Relaxed crystal structures

MgZnO2 (C2/m), relaxed in r2SCAN:
{"group": "C2/m", "cell": {"a": 9.46, "b": 4.23, "c": 8.492, "beta": 116.61}, "sites": [["Zn", "4i", 0.8743, 0, 0.0611], ["Zn", "4i", 0.377, 0, 0.314], ["Mg", "4i", 0.6268, 0, 0.188], ["Mg", "4i", 0.124, 0, 0.4362], ["O", "4i", 0.3775, 0, 0.0598], ["O", "4i", 0.8759, 0, 0.3162], ["O", "4i", 0.126, 0, 0.191], ["O", "4i", 0.6278, 0, 0.4343]]}
